Relaxed surfaces of Mg6Cu16Si7 (Fm-3m)

Miller indices refer to the conventional cell with roughly a = 11.7 Å. A slab's termination, or an adsorbate's site, needn't be the most stable one. Unless it was free, the lattice is the bulk crystal's, which may come from another functional.

A (111) slab (32 Cu, 12 Mg and 14 Si atoms), relaxed in RPBE with the first 39 atoms held:
58
Lattice="8.361 0 0 -4.1805 7.2409 0 0 0 26.769" pbc="T T F"
Mg 2.554 1.474 6.018
Mg 5.807 1.474 6.018
Mg 4.181 4.292 6.018
Cu -1.441 3.996 6.26
Cu 1.441 3.996 6.26
Cu 0 6.491 6.26
Cu 0 0 6.507
Si 0 2.356 7.147
Si -2.14 6.063 7.147
Si 2.14 6.063 7.147
Cu 0 4.827 8.268
Cu 1.387 0.801 8.48
Cu 6.974 0.801 8.48
Cu 4.181 5.639 8.48
Mg 4.181 0.453 8.72
Mg 2.482 3.394 8.72
Mg 5.879 3.394 8.72
Cu 0 2.514 9.896
Cu -2.003 5.984 9.896
Cu 2.003 5.984 9.896
Cu 0 0 10.707
Si 2.09 1.207 10.714
Si 6.271 1.207 10.714
Cu 4.181 2.414 10.721
Si 0 4.827 10.714
Si 4.181 4.827 10.714
Cu -2.003 3.671 11.532
Cu 2.003 3.671 11.532
Cu 0 7.141 11.532
Mg 0 1.967 12.737
Mg -2.477 6.257 12.737
Mg 2.477 6.257 12.737
Cu 2.793 1.612 12.988
Cu 5.568 1.612 12.988
Cu 4.181 4.016 12.988
Cu 0 4.827 13.168
Si 4.181 0 14.128
Si -2.09 3.62 14.128
Si 2.09 3.62 14.128
Cu 4.181 2.414 15.073
Cu 0 3.209 15.302
Cu -1.402 5.636 15.302
Cu 1.402 5.636 15.302
Mg 1.683 0.972 15.455
Mg 6.678 0.972 15.455
Mg 4.181 5.297 15.455
Cu 4.181 0.067 16.831
Cu 2.148 3.587 16.831
Cu 6.213 3.587 16.831
Si 4.181 2.414 17.49
Cu 0 4.827 17.534
Si 0 2.373 17.589
Si -2.126 6.054 17.589
Si 2.126 6.054 17.589
Cu 0 0 17.829
Cu 2.161 1.248 18.029
Cu 6.2 1.248 18.029
Cu 4.181 4.745 18.029

A (111) slab with H added as an adsorbate (32 Cu, 1 H, 12 Mg and 14 Si atoms), relaxed in RPBE with the first 41 atoms held:
59
Lattice="8.361 0 0 -4.1805 7.2409 0 0 0 26.769" pbc="T T F"
Cu 2.158 1.246 6.252
Cu 6.203 1.246 6.252
Cu 4.181 4.749 6.252
Cu 0 0 6.49
Si 0 2.376 6.707
Si -2.123 6.053 6.707
Si 2.123 6.053 6.707
Si 4.181 2.414 6.762
Cu 0 4.827 6.757
Cu 4.181 0.07 7.453
Cu 2.151 3.585 7.453
Cu 6.21 3.585 7.453
Mg 1.678 0.969 8.824
Mg 6.683 0.969 8.824
Mg 4.181 5.303 8.824
Cu 0 3.225 9.001
Cu -1.388 5.628 9.001
Cu 1.388 5.628 9.001
Cu 4.181 2.414 9.182
Si 4.181 0 10.141
Si -2.09 3.62 10.141
Si 2.09 3.62 10.141
Cu 0 4.827 11.101
Cu 2.793 1.612 11.281
Cu 5.568 1.612 11.281
Cu 4.181 4.016 11.281
Mg 0 1.967 11.532
Mg -2.477 6.257 11.532
Mg 2.477 6.257 11.532
Cu -2.003 3.671 12.737
Cu 2.003 3.671 12.737
Cu 0 7.141 12.737
Cu 4.181 2.414 13.548
Cu 0 0 13.562
Si 2.09 1.207 13.555
Si 6.271 1.207 13.555
Si 0 4.827 13.555
Si 4.181 4.827 13.555
Cu 0 2.514 14.373
Cu -2.003 5.984 14.373
Cu 2.003 5.984 14.373
Mg 2.481 3.395 15.542
Mg 4.192 0.444 15.563
Mg 5.892 3.388 15.563
Cu 1.383 0.779 15.828
Cu 6.998 0.787 15.807
Cu 4.197 5.654 15.828
Cu 0.013 4.82 15.981
Si 0.022 2.417 16.987
Si 2.098 6.013 16.987
Si -2.105 6.043 17.108
Cu -4.167 7.233 17.873
Cu -1.415 3.977 18.019
Cu 1.468 3.98 18.02
Cu 0.029 6.478 18.019
Mg 2.596 1.466 18.272
Mg 4.209 4.26 18.272
Mg 6.068 1.324 18.447
H 7.766 0.343 19.305

A (111) slab with H added as an adsorbate (32 Cu, 1 H, 12 Mg and 14 Si atoms), relaxed in RPBE with the first 41 atoms held:
59
Lattice="8.361 0 0 -4.1805 7.2409 0 0 0 26.769" pbc="T T F"
Cu 2.158 1.246 6.252
Cu 6.203 1.246 6.252
Cu 4.181 4.749 6.252
Cu 0 0 6.49
Si 0 2.376 6.707
Si -2.123 6.053 6.707
Si 2.123 6.053 6.707
Si 4.181 2.414 6.762
Cu 0 4.827 6.757
Cu 4.181 0.07 7.453
Cu 2.151 3.585 7.453
Cu 6.21 3.585 7.453
Mg 1.678 0.969 8.824
Mg 6.683 0.969 8.824
Mg 4.181 5.303 8.824
Cu 0 3.225 9.001
Cu -1.388 5.628 9.001
Cu 1.388 5.628 9.001
Cu 4.181 2.414 9.182
Si 4.181 0 10.141
Si -2.09 3.62 10.141
Si 2.09 3.62 10.141
Cu 0 4.827 11.101
Cu 2.793 1.612 11.281
Cu 5.568 1.612 11.281
Cu 4.181 4.016 11.281
Mg 0 1.967 11.532
Mg -2.477 6.257 11.532
Mg 2.477 6.257 11.532
Cu -2.003 3.671 12.737
Cu 2.003 3.671 12.737
Cu 0 7.141 12.737
Cu 4.181 2.414 13.548
Cu 0 0 13.562
Si 2.09 1.207 13.555
Si 6.271 1.207 13.555
Si 0 4.827 13.555
Si 4.181 4.827 13.555
Cu 0 2.514 14.373
Cu -2.003 5.984 14.373
Cu 2.003 5.984 14.373
Mg 4.181 0.445 15.529
Mg 2.48 3.402 15.558
Mg 5.881 3.402 15.558
Cu 1.402 0.816 15.803
Cu 6.96 0.816 15.803
Cu 4.181 5.639 15.78
Cu 0 4.846 16.049
Si 0 2.369 17.144
Si -2.144 6.037 17.073
Si 2.144 6.037 17.073
Cu 4.181 7.239 17.763
Cu -1.457 3.992 18.055
Cu 1.457 3.992 18.055
Cu 0 6.489 18.069
Mg 2.511 1.472 18.264
Mg 5.85 1.472 18.264
Mg 4.181 4.319 18.285
H 4.181 0.52 19.119

A (111) slab with H added as an adsorbate (32 Cu, 1 H, 12 Mg and 14 Si atoms), relaxed in RPBE with the first 41 atoms held:
59
Lattice="8.361 0 0 -4.1805 7.2409 0 0 0 26.769" pbc="T T F"
Cu 2.158 1.246 6.252
Cu 6.203 1.246 6.252
Cu 4.181 4.749 6.252
Cu 0 0 6.49
Si 0 2.376 6.707
Si -2.123 6.053 6.707
Si 2.123 6.053 6.707
Si 4.181 2.414 6.762
Cu 0 4.827 6.757
Cu 4.181 0.07 7.453
Cu 2.151 3.585 7.453
Cu 6.21 3.585 7.453
Mg 1.678 0.969 8.824
Mg 6.683 0.969 8.824
Mg 4.181 5.303 8.824
Cu 0 3.225 9.001
Cu -1.388 5.628 9.001
Cu 1.388 5.628 9.001
Cu 4.181 2.414 9.182
Si 4.181 0 10.141
Si -2.09 3.62 10.141
Si 2.09 3.62 10.141
Cu 0 4.827 11.101
Cu 2.793 1.612 11.281
Cu 5.568 1.612 11.281
Cu 4.181 4.016 11.281
Mg 0 1.967 11.532
Mg -2.477 6.257 11.532
Mg 2.477 6.257 11.532
Cu -2.003 3.671 12.737
Cu 2.003 3.671 12.737
Cu 0 7.141 12.737
Cu 4.181 2.414 13.548
Cu 0 0 13.562
Si 2.09 1.207 13.555
Si 6.271 1.207 13.555
Si 0 4.827 13.555
Si 4.181 4.827 13.555
Cu 0 2.514 14.373
Cu -2.003 5.984 14.373
Cu 2.003 5.984 14.373
Mg 4.181 0.425 15.619
Mg 2.459 3.408 15.619
Mg 5.902 3.408 15.619
Cu 1.404 0.811 15.788
Cu 6.957 0.811 15.788
Cu 4.181 5.619 15.788
Cu 0 4.827 15.968
Si 0 2.392 17.07
Si -2.109 6.045 17.07
Si 2.109 6.045 17.07
Cu 0 0 17.729
Cu -1.305 4.074 18.214
Cu 1.305 4.074 18.214
Cu 0 6.334 18.214
Mg 2.551 1.473 18.256
Mg 5.81 1.473 18.256
Mg 4.181 4.295 18.256
H 0 4.827 19.241

A (111) slab (32 Cu, 12 Mg and 14 Si atoms), relaxed in RPBE with the first 41 atoms held:
58
Lattice="8.361 0 0 -4.1805 7.2409 0 0 0 26.769" pbc="T T F"
Cu 2.158 1.246 6.252
Cu 6.203 1.246 6.252
Cu 4.181 4.749 6.252
Cu 0 0 6.49
Si 0 2.376 6.707
Si -2.123 6.053 6.707
Si 2.123 6.053 6.707
Si 4.181 2.414 6.762
Cu 0 4.827 6.757
Cu 4.181 0.07 7.453
Cu 2.151 3.585 7.453
Cu 6.21 3.585 7.453
Mg 1.678 0.969 8.824
Mg 6.683 0.969 8.824
Mg 4.181 5.303 8.824
Cu 0 3.225 9.001
Cu -1.388 5.628 9.001
Cu 1.388 5.628 9.001
Cu 4.181 2.414 9.182
Si 4.181 0 10.141
Si -2.09 3.62 10.141
Si 2.09 3.62 10.141
Cu 0 4.827 11.101
Cu 2.793 1.612 11.281
Cu 5.568 1.612 11.281
Cu 4.181 4.016 11.281
Mg 0 1.967 11.532
Mg -2.477 6.257 11.532
Mg 2.477 6.257 11.532
Cu -2.003 3.671 12.737
Cu 2.003 3.671 12.737
Cu 0 7.141 12.737
Cu 4.181 2.414 13.548
Cu 0 0 13.562
Si 2.09 1.207 13.555
Si 6.271 1.207 13.555
Si 0 4.827 13.555
Si 4.181 4.827 13.555
Cu 0 2.514 14.373
Cu -2.003 5.984 14.373
Cu 2.003 5.984 14.373
Mg 4.18 0.451 15.551
Mg 2.481 3.395 15.551
Mg 5.88 3.395 15.551
Cu 1.391 0.803 15.79
Cu 6.97 0.803 15.791
Cu 4.18 5.635 15.79
Cu -0.001 4.828 15.993
Si 0.001 2.352 17.125
Si -2.143 6.064 17.123
Si 2.144 6.064 17.125
Cu 0 0 17.77
Cu -1.434 3.999 18.013
Cu 1.435 3.999 18.013
Cu 0 6.483 18.013
Mg 2.562 1.478 18.26
Mg 5.801 1.478 18.261
Mg 4.181 4.283 18.26

A (111) slab with OH added as an adsorbate (32 Cu, 1 H, 12 Mg, 1 O and 14 Si atoms), relaxed in RPBE with the first 41 atoms held:
60
Lattice="8.361 0 0 -4.1805 7.2409 0 0 0 26.769" pbc="T T F"
Cu 2.158 1.246 6.252
Cu 6.203 1.246 6.252
Cu 4.181 4.749 6.252
Cu 0 0 6.49
Si 0 2.376 6.707
Si -2.123 6.053 6.707
Si 2.123 6.053 6.707
Si 4.181 2.414 6.762
Cu 0 4.827 6.757
Cu 4.181 0.07 7.453
Cu 2.151 3.585 7.453
Cu 6.21 3.585 7.453
Mg 1.678 0.969 8.824
Mg 6.683 0.969 8.824
Mg 4.181 5.303 8.824
Cu 0 3.225 9.001
Cu -1.388 5.628 9.001
Cu 1.388 5.628 9.001
Cu 4.181 2.414 9.182
Si 4.181 0 10.141
Si -2.09 3.62 10.141
Si 2.09 3.62 10.141
Cu 0 4.827 11.101
Cu 2.793 1.612 11.281
Cu 5.568 1.612 11.281
Cu 4.181 4.016 11.281
Mg 0 1.967 11.532
Mg -2.477 6.257 11.532
Mg 2.477 6.257 11.532
Cu -2.003 3.671 12.737
Cu 2.003 3.671 12.737
Cu 0 7.141 12.737
Cu 4.181 2.414 13.548
Cu 0 0 13.562
Si 2.09 1.207 13.555
Si 6.271 1.207 13.555
Si 0 4.827 13.555
Si 4.181 4.827 13.555
Cu 0 2.514 14.373
Cu -2.003 5.984 14.373
Cu 2.003 5.984 14.373
Mg 4.18 0.469 15.559
Mg 2.498 3.385 15.56
Mg 5.865 3.386 15.559
Cu 1.379 0.796 15.791
Cu 6.982 0.796 15.791
Cu 4.181 5.649 15.791
Cu 0.002 4.826 15.911
Si 0 2.317 17.185
Si -2.177 6.084 17.192
Si 2.173 6.082 17.185
Cu 8.359 0.001 17.821
Cu -1.362 4.041 17.946
Cu 1.365 4.039 17.948
Cu 0 6.401 17.946
Mg 2.568 1.483 18.272
Mg 5.795 1.482 18.271
Mg 4.18 4.276 18.272
O 4.185 2.412 19.328
H 4.185 2.412 20.303

A (111) slab with OH added as an adsorbate (32 Cu, 1 H, 12 Mg, 1 O and 14 Si atoms), relaxed in RPBE with the first 41 atoms held:
60
Lattice="8.361 0 0 -4.1805 7.2409 0 0 0 26.769" pbc="T T F"
Cu 2.158 1.246 6.252
Cu 6.203 1.246 6.252
Cu 4.181 4.749 6.252
Cu 0 0 6.49
Si 0 2.376 6.707
Si -2.123 6.053 6.707
Si 2.123 6.053 6.707
Si 4.181 2.414 6.762
Cu 0 4.827 6.757
Cu 4.181 0.07 7.453
Cu 2.151 3.585 7.453
Cu 6.21 3.585 7.453
Mg 1.678 0.969 8.824
Mg 6.683 0.969 8.824
Mg 4.181 5.303 8.824
Cu 0 3.225 9.001
Cu -1.388 5.628 9.001
Cu 1.388 5.628 9.001
Cu 4.181 2.414 9.182
Si 4.181 0 10.141
Si -2.09 3.62 10.141
Si 2.09 3.62 10.141
Cu 0 4.827 11.101
Cu 2.793 1.612 11.281
Cu 5.568 1.612 11.281
Cu 4.181 4.016 11.281
Mg 0 1.967 11.532
Mg -2.477 6.257 11.532
Mg 2.477 6.257 11.532
Cu -2.003 3.671 12.737
Cu 2.003 3.671 12.737
Cu 0 7.141 12.737
Cu 4.181 2.414 13.548
Cu 0 0 13.562
Si 2.09 1.207 13.555
Si 6.271 1.207 13.555
Si 0 4.827 13.555
Si 4.181 4.827 13.555
Cu 0 2.514 14.373
Cu -2.003 5.984 14.373
Cu 2.003 5.984 14.373
Mg 5.911 3.413 15.548
Mg 4.174 0.469 15.57
Mg 2.493 3.38 15.57
Cu 1.375 0.794 15.778
Cu 6.944 0.804 15.807
Cu 4.169 5.612 15.807
Cu 0.068 4.867 15.973
Si 0.004 2.327 17.089
Si 2.111 6.046 17.132
Si -2.163 6.08 17.089
Cu 4.152 7.224 17.791
Cu 1.453 3.96 18.039
Cu -1.231 4.116 17.988
Cu -0.024 6.519 18.04
Mg 2.47 1.426 18.31
Mg 5.827 1.422 18.348
Mg 4.144 4.335 18.348
O 5.516 3.185 19.366
H 5.714 3.3 20.31

A (111) slab with H added as an adsorbate (32 Cu, 1 H, 12 Mg and 14 Si atoms), relaxed in r2SCAN with the first 29 atoms held:
59
Lattice="8.191 0 0 -4.0955 7.0936 0 0 0 26.5158" pbc="T T F"
Cu 1.981 1.144 6.253
Cu 6.21 1.144 6.253
Cu 4.096 4.806 6.253
Cu 4.096 2.365 6.45
Si 4.096 0.04 6.661
Si 2.083 3.527 6.661
Si 6.108 3.527 6.661
Si 0 0 6.761
Cu 0 4.729 6.762
Cu 0 2.297 7.424
Cu -2.106 5.945 7.424
Cu 2.106 5.945 7.424
Mg 2.448 1.413 8.763
Mg 5.744 1.413 8.763
Mg 4.096 4.267 8.763
Cu -1.352 3.948 8.899
Cu 1.352 3.948 8.899
Cu 0 6.291 8.899
Cu 0 0 9.141
Si 0 2.365 10.057
Si -2.048 5.911 10.057
Si 2.048 5.911 10.057
Cu 0 4.729 10.992
Cu 1.341 0.774 11.182
Cu 6.85 0.774 11.182
Cu 4.096 5.545 11.182
Mg 4.096 0.44 11.418
Mg 2.429 3.327 11.418
Mg 5.762 3.327 11.418
Cu 0 2.451 12.615
Cu -1.969 5.868 12.604
Cu 1.969 5.868 12.604
Cu 4.096 7.088 13.345
Si 2.052 1.171 13.41
Si 6.139 1.171 13.41
Si 0 4.731 13.381
Si 4.096 4.725 13.409
Cu 4.096 2.355 13.455
Cu -1.946 3.592 14.218
Cu 1.946 3.592 14.218
Cu 0 6.974 14.241
Mg 0 1.903 15.356
Mg -2.442 6.119 15.373
Mg 2.442 6.119 15.373
Cu 2.77 1.579 15.624
Cu 5.421 1.579 15.624
Cu 4.096 3.887 15.602
Cu 0 4.711 15.76
Si 2.039 3.525 16.776
Si 6.152 3.525 16.776
Si 4.096 0.02 16.891
Cu 4.096 2.358 17.599
Cu 0 3.111 17.774
Cu -1.38 5.493 17.771
Cu 1.38 5.493 17.771
Mg 1.608 0.904 18.031
Mg 6.583 0.904 18.031
Mg 4.096 4.954 18.193
H 4.096 2.955 19.042

A (111) slab with H added as an adsorbate (32 Cu, 1 H, 12 Mg and 14 Si atoms), relaxed in r2SCAN with the first 29 atoms held:
59
Lattice="8.191 0 0 -4.0955 7.0936 0 0 0 26.5158" pbc="T T F"
Cu 1.981 1.144 6.253
Cu 6.21 1.144 6.253
Cu 4.096 4.806 6.253
Cu 4.096 2.365 6.45
Si 4.096 0.04 6.661
Si 2.083 3.527 6.661
Si 6.108 3.527 6.661
Si 0 0 6.761
Cu 0 4.729 6.762
Cu 0 2.297 7.424
Cu -2.106 5.945 7.424
Cu 2.106 5.945 7.424
Mg 2.448 1.413 8.763
Mg 5.744 1.413 8.763
Mg 4.096 4.267 8.763
Cu -1.352 3.948 8.899
Cu 1.352 3.948 8.899
Cu 0 6.291 8.899
Cu 0 0 9.141
Si 0 2.365 10.057
Si -2.048 5.911 10.057
Si 2.048 5.911 10.057
Cu 0 4.729 10.992
Cu 1.341 0.774 11.182
Cu 6.85 0.774 11.182
Cu 4.096 5.545 11.182
Mg 4.096 0.44 11.418
Mg 2.429 3.327 11.418
Mg 5.762 3.327 11.418
Cu 0 2.45 12.621
Cu -1.973 5.868 12.621
Cu 1.973 5.868 12.621
Cu 0 0 13.346
Si 2.046 1.181 13.394
Si 6.145 1.181 13.394
Cu 4.096 2.365 13.435
Si 0 4.729 13.397
Si 4.096 4.731 13.394
Cu -1.95 3.603 14.248
Cu 1.95 3.603 14.248
Cu 0 6.981 14.248
Mg 0 1.928 15.434
Mg -2.426 6.13 15.434
Mg 2.426 6.13 15.434
Cu 2.734 1.579 15.578
Cu 5.457 1.579 15.578
Cu 4.096 3.936 15.578
Cu 0 4.729 15.774
Si 4.096 0.02 16.847
Si 2.065 3.537 16.847
Si 6.126 3.537 16.847
Cu 4.096 2.365 17.467
Mg 1.614 0.932 18
Mg 6.577 0.932 18
Cu 0 3.266 17.956
Mg 4.096 5.23 18
Cu -1.267 5.461 17.956
Cu 1.267 5.461 17.956
H 0 4.729 19.001

A (110) slab with H added as an adsorbate (48 Cu, 1 H, 18 Mg and 21 Si atoms), relaxed in r2SCAN with the first 44 atoms held:
88
Lattice="8.191 0 0 0 11.5839 0 0 0 25.2657" pbc="T T F"
Si 4.096 5.792 5.805
Si 0 0 5.874
Mg 0 3.158 5.866
Cu 2.794 3.835 5.918
Cu 5.397 3.835 5.918
Cu 2.794 7.749 5.918
Cu 5.397 7.749 5.918
Mg 0 8.426 5.866
Si 4.096 0 5.999
Cu 1.998 1.264 6.07
Cu 6.193 1.264 6.07
Cu 1.998 10.32 6.07
Cu 6.193 10.32 6.07
Cu 4.096 2.004 7.185
Cu 4.096 9.58 7.185
Mg 1.676 5.792 7.473
Mg 6.515 5.792 7.473
Cu 0 1.329 7.945
Si 2.019 2.896 7.907
Si 6.172 2.896 7.907
Si 2.019 8.688 7.907
Si 6.172 8.688 7.907
Cu 0 10.255 7.945
Cu 4.096 4.428 8.078
Cu 4.096 7.156 8.078
Mg 2.488 0 8.445
Mg 5.703 0 8.445
Cu 0 3.863 8.626
Cu 0 7.721 8.626
Si 0 0 10.006
Cu 1.341 1.948 10.006
Cu 6.85 1.948 10.006
Mg 4.096 2.357 10.006
Cu 2.128 4.401 10.006
Cu 6.063 4.401 10.006
Si 0 5.792 10.006
Si 4.096 5.792 10.006
Cu 2.128 7.183 10.006
Cu 6.063 7.183 10.006
Mg 4.096 9.227 10.006
Cu 1.341 9.636 10.006
Cu 6.85 9.636 10.006
Cu 0 3.844 11.346
Cu 0 7.74 11.346
Mg 2.439 0 11.699
Mg 5.752 0 11.699
Si 2.056 2.896 12.048
Si 6.135 2.896 12.048
Cu 4.096 4.397 11.974
Cu 4.096 7.187 11.974
Si 2.056 8.687 12.048
Si 6.135 8.687 12.048
Cu 0 1.38 12.142
Cu 0 10.204 12.142
Mg 1.667 5.792 12.439
Mg 6.524 5.792 12.439
Cu 4.096 1.959 12.81
Cu 4.096 9.625 12.81
Si 4.096 5.792 14.049
Si 0 0 14.126
Cu 1.964 1.428 14.081
Cu 6.227 1.428 14.081
Mg 0 3.468 14.087
Cu 2.738 3.854 14.122
Cu 5.453 3.854 14.122
Cu 2.738 7.73 14.122
Cu 5.453 7.73 14.122
Mg 0 8.115 14.087
Cu 1.964 10.156 14.081
Cu 6.227 10.156 14.081
Si 4.096 0 14.165
Cu 4.096 1.957 15.564
Cu 4.096 9.627 15.564
Cu 0 1.478 15.98
Mg 1.714 5.792 15.979
Mg 6.477 5.792 15.979
Cu 0 10.106 15.98
Si 2.019 2.9 16.222
Si 6.172 2.9 16.222
Cu 4.096 4.402 16.166
Cu 4.096 7.182 16.166
Si 2.019 8.683 16.222
Si 6.172 8.683 16.222
Mg 2.277 0 16.417
Mg 5.914 0 16.417
Cu 0 3.843 16.758
Cu 0 7.741 16.758
H 4.096 5.792 17.101

A (110) slab with H added as an adsorbate (48 Cu, 1 H, 18 Mg and 21 Si atoms), relaxed in r2SCAN with the first 45 atoms held:
88
Lattice="8.191 0 0 0 11.5839 0 0 0 25.2657" pbc="T T F"
Cu 0 3.845 6.016
Cu 0 7.739 6.016
Mg 2.268 0 6.353
Mg 5.923 0 6.353
Si 2.029 2.902 6.549
Si 6.162 2.902 6.549
Si 2.029 8.682 6.549
Si 6.162 8.682 6.549
Cu 4.096 4.348 6.631
Cu 4.096 7.236 6.631
Mg 1.752 5.792 6.715
Mg 6.439 5.792 6.715
Cu 0 1.483 6.783
Cu 0 10.101 6.783
Cu 4.096 1.927 7.221
Cu 4.096 9.657 7.221
Si 0 0 8.63
Si 4.096 0 8.628
Si 4.096 5.792 8.569
Cu 1.965 1.422 8.696
Cu 6.226 1.422 8.696
Mg 0 3.469 8.67
Cu 2.733 3.843 8.673
Cu 5.458 3.843 8.673
Cu 2.733 7.741 8.673
Cu 5.458 7.741 8.673
Mg 0 8.115 8.67
Cu 1.965 10.162 8.696
Cu 6.226 10.162 8.696
Cu 4.096 1.948 10.006
Cu 4.096 9.636 10.006
Mg 1.667 5.792 10.331
Mg 6.524 5.792 10.331
Cu 0 1.391 10.632
Cu 0 10.193 10.632
Si 2.048 2.896 10.712
Si 6.143 2.896 10.712
Si 2.048 8.688 10.712
Si 6.143 8.688 10.712
Cu 4.096 4.401 10.793
Cu 4.096 7.183 10.793
Mg 2.429 0 11.094
Mg 5.762 0 11.094
Cu 0 3.844 11.419
Cu 0 7.74 11.419
Cu 1.34 1.964 12.743
Si 4.096 5.785 12.726
Si 8.189 11.582 12.713
Cu 6.857 1.984 12.774
Mg 4.095 2.4 12.759
Cu 2.116 4.416 12.78
Cu 6.087 4.427 12.8
Si 0.009 5.791 12.776
Cu 2.118 7.165 12.791
Cu 6.076 7.154 12.795
Mg 4.092 9.185 12.769
Cu 1.346 9.611 12.763
Cu 6.843 9.607 12.761
Cu 0.013 3.875 14.197
Cu 8.19 7.726 14.156
Mg 5.713 11.579 14.32
Mg 2.462 0.016 14.353
Cu 4.06 4.436 14.716
Cu 4.09 7.136 14.687
Cu 0.03 1.342 14.826
Si 2.066 2.885 14.778
Cu 8.185 10.261 14.797
Si 6.164 2.906 14.861
Si 2.017 8.693 14.871
Si 6.162 8.676 14.862
Mg 1.678 5.791 15.307
Mg 6.509 5.789 15.327
Cu 4.099 1.986 15.548
Cu 4.085 9.581 15.582
Cu 6.195 1.256 16.687
Cu 2.002 10.339 16.715
Cu 6.183 10.314 16.692
Si 4.098 0.003 16.766
Cu 2.017 1.31 16.816
Mg 8.182 3.131 16.905
Cu 2.771 3.782 16.922
Cu 5.379 3.815 16.852
Cu 2.788 7.747 16.859
Cu 5.375 7.744 16.853
Mg 8.184 8.461 16.914
Si 8.19 11.56 16.86
Si 4.07 5.772 16.959
H 1.776 2.766 17.816

A (110) slab with H added as an adsorbate (48 Cu, 1 H, 18 Mg and 21 Si atoms), relaxed in r2SCAN with the first 45 atoms held:
88
Lattice="8.191 0 0 0 11.5839 0 0 0 25.2657" pbc="T T F"
Cu 0 3.845 6.016
Cu 0 7.739 6.016
Mg 2.268 0 6.353
Mg 5.923 0 6.353
Si 2.029 2.902 6.549
Si 6.162 2.902 6.549
Si 2.029 8.682 6.549
Si 6.162 8.682 6.549
Cu 4.096 4.348 6.631
Cu 4.096 7.236 6.631
Mg 1.752 5.792 6.715
Mg 6.439 5.792 6.715
Cu 0 1.483 6.783
Cu 0 10.101 6.783
Cu 4.096 1.927 7.221
Cu 4.096 9.657 7.221
Si 0 0 8.63
Si 4.096 0 8.628
Si 4.096 5.792 8.569
Cu 1.965 1.422 8.696
Cu 6.226 1.422 8.696
Mg 0 3.469 8.67
Cu 2.733 3.843 8.673
Cu 5.458 3.843 8.673
Cu 2.733 7.741 8.673
Cu 5.458 7.741 8.673
Mg 0 8.115 8.67
Cu 1.965 10.162 8.696
Cu 6.226 10.162 8.696
Cu 4.096 1.948 10.006
Cu 4.096 9.636 10.006
Mg 1.667 5.792 10.331
Mg 6.524 5.792 10.331
Cu 0 1.391 10.632
Cu 0 10.193 10.632
Si 2.048 2.896 10.712
Si 6.143 2.896 10.712
Si 2.048 8.688 10.712
Si 6.143 8.688 10.712
Cu 4.096 4.401 10.793
Cu 4.096 7.183 10.793
Mg 2.429 0 11.094
Mg 5.762 0 11.094
Cu 0 3.844 11.419
Cu 0 7.74 11.419
Si 0.004 0.004 12.707
Si 4.095 5.778 12.727
Cu 1.337 1.99 12.78
Cu 6.85 1.975 12.76
Mg 4.098 2.414 12.773
Cu 2.104 4.424 12.795
Cu 6.08 4.419 12.782
Si 8.187 5.788 12.768
Cu 2.116 7.155 12.787
Cu 6.07 7.164 12.783
Mg 4.092 9.187 12.76
Cu 1.339 9.609 12.758
Cu 6.847 9.612 12.757
Cu 0 7.724 14.148
Cu 8.185 3.885 14.201
Mg 2.471 0.002 14.319
Mg 5.694 11.567 14.291
Cu 4.162 4.452 14.737
Cu 4.089 7.148 14.671
Cu 8.175 1.334 14.83
Si 6.149 2.888 14.824
Cu -0.001 10.263 14.793
Si 2.02 2.915 14.883
Si 2.021 8.677 14.852
Si 6.165 8.684 14.85
Mg 1.696 5.794 15.305
Mg 6.51 5.816 15.278
Cu 4.1 2.024 15.596
Cu 4.091 9.581 15.561
Cu 6.188 1.188 16.606
Cu 1.999 1.253 16.695
Cu 2.005 10.308 16.688
Cu 6.187 10.29 16.693
Si 4.092 11.579 16.747
Cu 2.797 7.758 16.845
Cu 5.392 7.762 16.85
Mg 8.184 3.119 16.928
Cu 2.849 3.833 16.853
Cu 5.504 3.849 16.929
Mg 8.189 8.454 16.909
Si 0.005 11.546 16.879
Si 4.101 5.805 16.956
H 6.729 3.804 17.953

A (110) slab with H added as an adsorbate (48 Cu, 1 H, 18 Mg and 21 Si atoms), relaxed in r2SCAN with the first 45 atoms held:
88
Lattice="8.191 0 0 0 11.5839 0 0 0 25.2657" pbc="T T F"
Cu 0 3.845 6.016
Cu 0 7.739 6.016
Mg 2.268 0 6.353
Mg 5.923 0 6.353
Si 2.029 2.902 6.549
Si 6.162 2.902 6.549
Si 2.029 8.682 6.549
Si 6.162 8.682 6.549
Cu 4.096 4.348 6.631
Cu 4.096 7.236 6.631
Mg 1.752 5.792 6.715
Mg 6.439 5.792 6.715
Cu 0 1.483 6.783
Cu 0 10.101 6.783
Cu 4.096 1.927 7.221
Cu 4.096 9.657 7.221
Si 0 0 8.63
Si 4.096 0 8.628
Si 4.096 5.792 8.569
Cu 1.965 1.422 8.696
Cu 6.226 1.422 8.696
Mg 0 3.469 8.67
Cu 2.733 3.843 8.673
Cu 5.458 3.843 8.673
Cu 2.733 7.741 8.673
Cu 5.458 7.741 8.673
Mg 0 8.115 8.67
Cu 1.965 10.162 8.696
Cu 6.226 10.162 8.696
Cu 4.096 1.948 10.006
Cu 4.096 9.636 10.006
Mg 1.667 5.792 10.331
Mg 6.524 5.792 10.331
Cu 0 1.391 10.632
Cu 0 10.193 10.632
Si 2.048 2.896 10.712
Si 6.143 2.896 10.712
Si 2.048 8.688 10.712
Si 6.143 8.688 10.712
Cu 4.096 4.401 10.793
Cu 4.096 7.183 10.793
Mg 2.429 0 11.094
Mg 5.762 0 11.094
Cu 0 3.844 11.419
Cu 0 7.74 11.419
Si 0 0 12.705
Si 4.096 5.792 12.719
Cu 1.339 1.979 12.758
Cu 6.852 1.979 12.758
Mg 4.096 2.379 12.788
Cu 2.12 4.418 12.804
Cu 6.071 4.418 12.804
Si 0 5.792 12.781
Cu 2.12 7.166 12.804
Cu 6.071 7.166 12.804
Mg 4.096 9.205 12.788
Cu 1.339 9.604 12.758
Cu 6.852 9.604 12.758
Cu 0 3.857 14.157
Cu 0 7.726 14.157
Mg 2.467 0 14.32
Mg 5.724 0 14.32
Cu 4.096 4.438 14.689
Cu 4.096 7.146 14.689
Cu 0 1.325 14.803
Cu 0 10.259 14.803
Si 2.04 2.895 14.856
Si 6.151 2.895 14.856
Si 2.04 8.688 14.856
Si 6.151 8.688 14.856
Mg 1.673 5.792 15.327
Mg 6.518 5.792 15.327
Cu 4.096 1.959 15.664
Cu 4.096 9.625 15.664
Cu 1.967 1.263 16.661
Cu 6.224 1.263 16.661
Cu 1.967 10.321 16.661
Cu 6.224 10.321 16.661
Si 0 0 16.903
Mg 0 3.159 16.891
Cu 2.803 3.822 16.86
Cu 5.388 3.822 16.86
Cu 2.803 7.762 16.86
Cu 5.388 7.762 16.86
Mg 0 8.425 16.891
Si 4.096 0 17.046
Si 4.096 5.792 16.966
H 4.096 0 18.547
